Relaxed crystal structures

ZrSiBi (P4/nmm), relaxed in r2SCAN+rVV10:
{"group": "P4/nmm", "origin": 2, "cell": {"a": 3.82, "c": 8.78}, "sites": [["Si", "2a", 0.75, 0.25, 0], ["Zr", "2c", 0.25, 0.25, 0.2358], ["Bi", "2c", 0.25, 0.25, 0.6143]]}

KNb7Bi2 (P4/nmm), relaxed in r2SCAN+rVV10:
{"group": "P4/nmm", "origin": 2, "cell": {"a": 4.836, "c": 21.834}, "sites": [["Nb", "2a", 0.75, 0.25, 0], ["Nb", "2c", 0.25, 0.25, 0.0724], ["Nb", "2c", 0.25, 0.25, 0.9276], ["Nb", "4f", 0.75, 0.25, 0.1455], ["Nb", "2c", 0.25, 0.25, 0.2126], ["Nb", "2c", 0.25, 0.25, 0.7878], ["Bi", "4f", 0.75, 0.25, 0.2936], ["K", "2c", 0.25, 0.25, 0.4143]]}

K3Nb14Bi4 (P4/mmm), no spin, relaxed in r2SCAN+rVV10:
{"group": "P4/mmm", "cell": {"a": 4.84, "c": 24.688}, "sites": [["Nb", "2f", 0, 0.5, 0], ["Nb", "2g", 0, 0, 0.0636], ["Nb", "2h", 0.5, 0.5, 0.0637], ["Nb", "4i", 0, 0.5, 0.1284], ["Nb", "2g", 0, 0, 0.1875], ["Nb", "2h", 0.5, 0.5, 0.1872], ["Bi", "4i", 0, 0.5, 0.2593], ["K", "2g", 0, 0, 0.3659], ["K", "1d", 0.5, 0.5, 0.5]]}

K3Nb4W18Bi4 (P4/mmm), relaxed in r2SCAN+rVV10:
{"group": "P4/mmm", "cell": {"a": 4.516, "c": 33.352}, "sites": [["W", "2f", 0, 0.5, 0], ["W", "2g", 0, 0, 0.0472], ["W", "2h", 0.5, 0.5, 0.0472], ["W", "4i", 0, 0.5, 0.094], ["W", "2g", 0, 0, 0.1412], ["W", "2h", 0.5, 0.5, 0.1412], ["W", "4i", 0, 0.5, 0.1878], ["Nb", "2g", 0, 0, 0.2355], ["Nb", "2h", 0.5, 0.5, 0.2354], ["Bi", "4i", 0, 0.5, 0.2983], ["K", "2g", 0, 0, 0.387], ["K", "1d", 0.5, 0.5, 0.5]]}

RbNb2W13Bi2 (P4/nmm), relaxed in r2SCAN+rVV10:
{"group": "P4/nmm", "origin": 2, "cell": {"a": 4.502, "c": 36.703}, "sites": [["W", "2a", 0.75, 0.25, 0], ["W", "2c", 0.25, 0.25, 0.0429], ["W", "2c", 0.25, 0.25, 0.9571], ["W", "4f", 0.75, 0.25, 0.0857], ["W", "2c", 0.25, 0.25, 0.1288], ["W", "2c", 0.25, 0.25, 0.8712], ["W", "4f", 0.75, 0.25, 0.1713], ["W", "2c", 0.25, 0.25, 0.2145], ["W", "2c", 0.25, 0.25, 0.7855], ["W", "4f", 0.75, 0.25, 0.2567], ["Nb", "2c", 0.25, 0.25, 0.3005], ["Nb", "2c", 0.25, 0.25, 0.6995], ["Bi", "4f", 0.75, 0.25, 0.3581], ["Rb", "2c", 0.25, 0.25, 0.4432]]}

KNb2W13Bi2 (P4/nmm), no spin, relaxed in r2SCAN+rVV10:
{"group": "P4/nmm", "origin": 2, "cell": {"a": 4.5, "c": 36.096}, "sites": [["W", "2a", 0.75, 0.25, 0], ["W", "2c", 0.25, 0.25, 0.0437], ["W", "2c", 0.25, 0.25, 0.9563], ["W", "4f", 0.75, 0.25, 0.0871], ["W", "2c", 0.25, 0.25, 0.131], ["W", "2c", 0.25, 0.25, 0.869], ["W", "4f", 0.75, 0.25, 0.1742], ["W", "2c", 0.25, 0.25, 0.2181], ["W", "2c", 0.25, 0.25, 0.7819], ["W", "4f", 0.75, 0.25, 0.261], ["Nb", "2c", 0.25, 0.25, 0.3056], ["Nb", "2c", 0.25, 0.25, 0.6943], ["Bi", "4f", 0.75, 0.25, 0.3644], ["K", "2c", 0.25, 0.25, 0.4471]]}

K2Zr2W13Bi2 (P4/nmm), relaxed in r2SCAN+rVV10:
{"group": "P4/nmm", "origin": 2, "cell": {"a": 4.497, "c": 44.29}, "sites": [["W", "2a", 0.75, 0.25, 0], ["W", "2c", 0.25, 0.25, 0.0356], ["W", "2c", 0.25, 0.25, 0.9644], ["W", "4f", 0.75, 0.25, 0.071], ["W", "2c", 0.25, 0.25, 0.1069], ["W", "2c", 0.25, 0.25, 0.8931], ["W", "4f", 0.75, 0.25, 0.1417], ["W", "2c", 0.25, 0.25, 0.1782], ["W", "2c", 0.25, 0.25, 0.8218], ["W", "4f", 0.75, 0.25, 0.212], ["Zr", "2c", 0.25, 0.25, 0.2542], ["Zr", "2c", 0.25, 0.25, 0.7459], ["Bi", "4f", 0.75, 0.25, 0.3072], ["K", "2c", 0.25, 0.25, 0.3733], ["K", "2c", 0.25, 0.25, 0.5417]]}

Rb3Zr8W44Bi8 (P4/mmm), no spin, relaxed in r2SCAN+rVV10:
{"group": "P4/mmm", "cell": {"a": 6.359, "c": 34.68}, "sites": [["W", "1a", 0, 0, 0], ["W", "1c", 0.5, 0.5, 0], ["W", "2f", 0, 0.5, 0], ["W", "8r", 0.25, 0.25, 0.0453], ["W", "2g", 0, 0, 0.091], ["W", "2h", 0.5, 0.5, 0.0911], ["W", "4i", 0, 0.5, 0.091], ["W", "8r", 0.25, 0.25, 0.1356], ["W", "2g", 0, 0, 0.1822], ["W", "2h", 0.5, 0.5, 0.1822], ["W", "4i", 0, 0.5, 0.1822], ["W", "8r", 0.25, 0.25, 0.2254], ["Zr", "2g", 0, 0, 0.2793], ["Zr", "2h", 0.5, 0.5, 0.2794], ["Zr", "4i", 0, 0.5, 0.2792], ["Bi", "8r", 0.2511, 0.2511, 0.3473], ["Rb", "2g", 0, 0, 0.4335], ["Rb", "1d", 0.5, 0.5, 0.5]]}

CsZr8W44Bi8 (P4/mmm), relaxed in r2SCAN+rVV10:
{"group": "P4/mmm", "cell": {"a": 6.357, "c": 30.711}, "sites": [["W", "1a", 0, 0, 0], ["W", "1c", 0.5, 0.5, 0], ["W", "2f", 0, 0.5, 0], ["W", "8r", 0.25, 0.25, 0.0512], ["W", "2g", 0, 0, 0.1028], ["W", "2h", 0.5, 0.5, 0.1028], ["W", "4i", 0, 0.5, 0.1028], ["W", "8r", 0.25, 0.25, 0.1532], ["W", "2g", 0, 0, 0.2058], ["W", "2h", 0.5, 0.5, 0.2058], ["W", "4i", 0, 0.5, 0.2058], ["W", "8r", 0.25, 0.25, 0.2546], ["Zr", "2g", 0, 0, 0.3155], ["Zr", "2h", 0.5, 0.5, 0.3155], ["Zr", "4i", 0, 0.5, 0.3154], ["Bi", "8r", 0.2507, 0.2507, 0.3926], ["Cs", "1b", 0, 0, 0.5]]}

CsZr8W44Bi8 (P4/mmm), relaxed in PBEsol:
{"group": "P4/mmm", "cell": {"a": 6.336, "c": 30.72}, "sites": [["W", "1a", 0, 0, 0], ["W", "1c", 0.5, 0.5, 0], ["W", "2f", 0, 0.5, 0], ["W", "8r", 0.25, 0.25, 0.0512], ["W", "2g", 0, 0, 0.1027], ["W", "2h", 0.5, 0.5, 0.1027], ["W", "4i", 0, 0.5, 0.1027], ["W", "8r", 0.25, 0.25, 0.1529], ["W", "2g", 0, 0, 0.2055], ["W", "2h", 0.5, 0.5, 0.2055], ["W", "4i", 0, 0.5, 0.2055], ["W", "8r", 0.25, 0.25, 0.2542], ["Zr", "2g", 0, 0, 0.3144], ["Zr", "2h", 0.5, 0.5, 0.3144], ["Zr", "4i", 0, 0.5, 0.3144], ["Bi", "8r", 0.2503, 0.2503, 0.391], ["Cs", "1b", 0, 0, 0.5]]}

CsK4Zr8W52Bi8 (P4/mmm), relaxed in r2SCAN+rVV10:
{"group": "P4/mmm", "cell": {"a": 6.359, "c": 41.641}, "sites": [["W", "4j", 0.25, 0.25, 0], ["W", "2g", 0, 0, 0.0378], ["W", "2h", 0.5, 0.5, 0.0378], ["W", "4i", 0, 0.5, 0.0378], ["W", "8r", 0.25, 0.25, 0.0755], ["W", "2g", 0, 0, 0.1137], ["W", "2h", 0.5, 0.5, 0.1137], ["W", "4i", 0, 0.5, 0.1137], ["W", "8r", 0.25, 0.25, 0.1507], ["W", "2g", 0, 0, 0.1895], ["W", "2h", 0.5, 0.5, 0.1895], ["W", "4i", 0, 0.5, 0.1895], ["W", "8r", 0.25, 0.25, 0.2255], ["Zr", "2g", 0, 0, 0.2703], ["Zr", "2h", 0.5, 0.5, 0.2703], ["Zr", "4i", 0, 0.5, 0.2704], ["Bi", "8r", 0.25, 0.25, 0.3268], ["K", "4i", 0, 0.5, 0.397], ["Cs", "1b", 0, 0, 0.5]]}

K5Zr8W44Bi8 (P4/mmm), relaxed in r2SCAN+rVV10:
{"group": "P4/mmm", "cell": {"a": 6.365, "c": 36.758}, "sites": [["W", "1a", 0, 0, 0], ["W", "1c", 0.5, 0.5, 0], ["W", "2f", 0, 0.5, 0], ["W", "8r", 0.25, 0.25, 0.0428], ["W", "2g", 0, 0, 0.0858], ["W", "2h", 0.5, 0.5, 0.0858], ["W", "4i", 0, 0.5, 0.0859], ["W", "8r", 0.25, 0.25, 0.1278], ["W", "2g", 0, 0, 0.1718], ["W", "2h", 0.5, 0.5, 0.1718], ["W", "4i", 0, 0.5, 0.1718], ["W", "8r", 0.25, 0.25, 0.2125], ["Zr", "2g", 0, 0, 0.2632], ["Zr", "2h", 0.5, 0.5, 0.2632], ["Zr", "4i", 0, 0.5, 0.2633], ["Bi", "8r", 0.2501, 0.2501, 0.3271], ["K", "4i", 0, 0.5, 0.4061], ["K", "1b", 0, 0, 0.5]]}

Rb4SrZr8W52Bi8 (P4/mmm), relaxed in PBEsol:
{"group": "P4/mmm", "cell": {"a": 6.34, "c": 40.311}, "sites": [["W", "4j", 0.25, 0.25, 0], ["W", "2g", 0, 0, 0.039], ["W", "2h", 0.5, 0.5, 0.039], ["W", "4i", 0, 0.5, 0.039], ["W", "8r", 0.25, 0.25, 0.0779], ["W", "2g", 0, 0, 0.1172], ["W", "2h", 0.5, 0.5, 0.1172], ["W", "4i", 0, 0.5, 0.1172], ["W", "8r", 0.25, 0.25, 0.1554], ["W", "2g", 0, 0, 0.1954], ["W", "2h", 0.5, 0.5, 0.1954], ["W", "4i", 0, 0.5, 0.1955], ["W", "8r", 0.25, 0.25, 0.2325], ["Zr", "2g", 0, 0, 0.2783], ["Zr", "2h", 0.5, 0.5, 0.2783], ["Zr", "4i", 0, 0.5, 0.2785], ["Bi", "8r", 0.2501, 0.2501, 0.3364], ["Rb", "4i", 0, 0.5, 0.4135], ["Sr", "1b", 0, 0, 0.5]]}

CsZr8W60Bi8 (P4/mmm), relaxed in r2SCAN+rVV10:
{"group": "P4/mmm", "cell": {"a": 6.348, "c": 37.04}, "sites": [["W", "1a", 0, 0, 0], ["W", "1c", 0.5, 0.5, 0], ["W", "2f", 0, 0.5, 0], ["W", "8r", 0.25, 0.25, 0.0425], ["W", "2g", 0, 0, 0.0852], ["W", "2h", 0.5, 0.5, 0.0852], ["W", "4i", 0, 0.5, 0.0852], ["W", "8r", 0.25, 0.25, 0.1276], ["W", "2g", 0, 0, 0.1705], ["W", "2h", 0.5, 0.5, 0.1705], ["W", "4i", 0, 0.5, 0.1705], ["W", "8r", 0.25, 0.25, 0.2122], ["W", "2g", 0, 0, 0.2559], ["W", "2h", 0.5, 0.5, 0.2559], ["W", "4i", 0, 0.5, 0.2559], ["W", "8r", 0.25, 0.25, 0.2964], ["Zr", "2g", 0, 0, 0.347], ["Zr", "2h", 0.5, 0.5, 0.3471], ["Zr", "4i", 0, 0.5, 0.347], ["Bi", "8r", 0.2507, 0.2507, 0.4109], ["Cs", "1b", 0, 0, 0.5]]}

CsZr8W60Bi8 (Cmmm), relaxed in r2SCAN+rVV10:
{"group": "Cmmm", "cell": {"a": 4.46, "b": 146.236, "c": 4.46}, "sites": [["Cs", "2a", 0, 0, 0], ["Bi", "4j", 0, 0.0228, 0.5], ["Bi", "4i", 0, 0.4772, 0], ["Bi", "4i", 0, 0.0443, 0], ["Bi", "4j", 0, 0.4362, 0.5], ["Zr", "4j", 0, 0.4615, 0.5], ["Zr", "4i", 0, 0.0642, 0], ["Zr", "4j", 0, 0.0806, 0.5], ["Zr", "4i", 0, 0.4194, 0], ["W", "4i", 0, 0.0931, 0], ["W", "4j", 0, 0.4066, 0.5], ["W", "4j", 0, 0.1037, 0.5], ["W", "4i", 0, 0.3963, 0], ["W", "4i", 0, 0.1148, 0], ["W", "4j", 0, 0.3852, 0.5], ["W", "4j", 0, 0.1254, 0.5], ["W", "4i", 0, 0.3746, 0], ["W", "4i", 0, 0.1363, 0], ["W", "4j", 0, 0.3637, 0.5], ["W", "4j", 0, 0.1471, 0.5], ["W", "4i", 0, 0.3529, 0], ["W", "4i", 0, 0.158, 0], ["W", "4j", 0, 0.342, 0.5], ["W", "4j", 0, 0.1688, 0.5], ["W", "4i", 0, 0.3312, 0], ["W", "4i", 0, 0.1796, 0], ["W", "4j", 0, 0.3204, 0.5], ["W", "4j", 0, 0.1905, 0.5], ["W", "4i", 0, 0.3095, 0], ["W", "4i", 0, 0.2013, 0], ["W", "4j", 0, 0.2987, 0.5], ["W", "4j", 0, 0.2121, 0.5], ["W", "4i", 0, 0.2879, 0], ["W", "4i", 0, 0.2229, 0], ["W", "4j", 0, 0.2771, 0.5], ["W", "4j", 0, 0.2338, 0.5], ["W", "4i", 0, 0.2662, 0], ["W", "4i", 0, 0.2446, 0], ["W", "4j", 0, 0.2554, 0.5]]}

CsZr8W60Bi8 (Cmmm), relaxed in r2SCAN+rVV10:
{"group": "Cmmm", "cell": {"a": 4.495, "b": 139.613, "c": 4.495}, "sites": [["Cs", "2a", 0, 0, 0], ["Bi", "4j", 0, 0.023, 0.5], ["Bi", "4i", 0, 0.477, 0], ["Zr", "4i", 0, 0.039, 0], ["Zr", "4j", 0, 0.4608, 0.5], ["Bi", "4j", 0, 0.0556, 0.5], ["Bi", "4i", 0, 0.4444, 0], ["Zr", "4i", 0, 0.0738, 0], ["Zr", "4j", 0, 0.4262, 0.5], ["W", "4j", 0, 0.0867, 0.5], ["W", "4i", 0, 0.4133, 0], ["W", "4i", 0, 0.0976, 0], ["W", "4j", 0, 0.4024, 0.5], ["W", "4j", 0, 0.1091, 0.5], ["W", "4i", 0, 0.3909, 0], ["W", "4i", 0, 0.1202, 0], ["W", "4j", 0, 0.3798, 0.5], ["W", "4j", 0, 0.1316, 0.5], ["W", "4i", 0, 0.3684, 0], ["W", "4i", 0, 0.1428, 0], ["W", "4j", 0, 0.3572, 0.5], ["W", "4j", 0, 0.1541, 0.5], ["W", "4i", 0, 0.3459, 0], ["W", "4i", 0, 0.1654, 0], ["W", "4j", 0, 0.3346, 0.5], ["W", "4j", 0, 0.1767, 0.5], ["W", "4i", 0, 0.3233, 0], ["W", "4i", 0, 0.188, 0], ["W", "4j", 0, 0.312, 0.5], ["W", "4j", 0, 0.1992, 0.5], ["W", "4i", 0, 0.3008, 0], ["W", "4i", 0, 0.2105, 0], ["W", "4j", 0, 0.2895, 0.5], ["W", "4j", 0, 0.2218, 0.5], ["W", "4i", 0, 0.2782, 0], ["W", "4i", 0, 0.2331, 0], ["W", "4j", 0, 0.2669, 0.5], ["W", "4j", 0, 0.2443, 0.5], ["W", "4i", 0, 0.2557, 0]]}
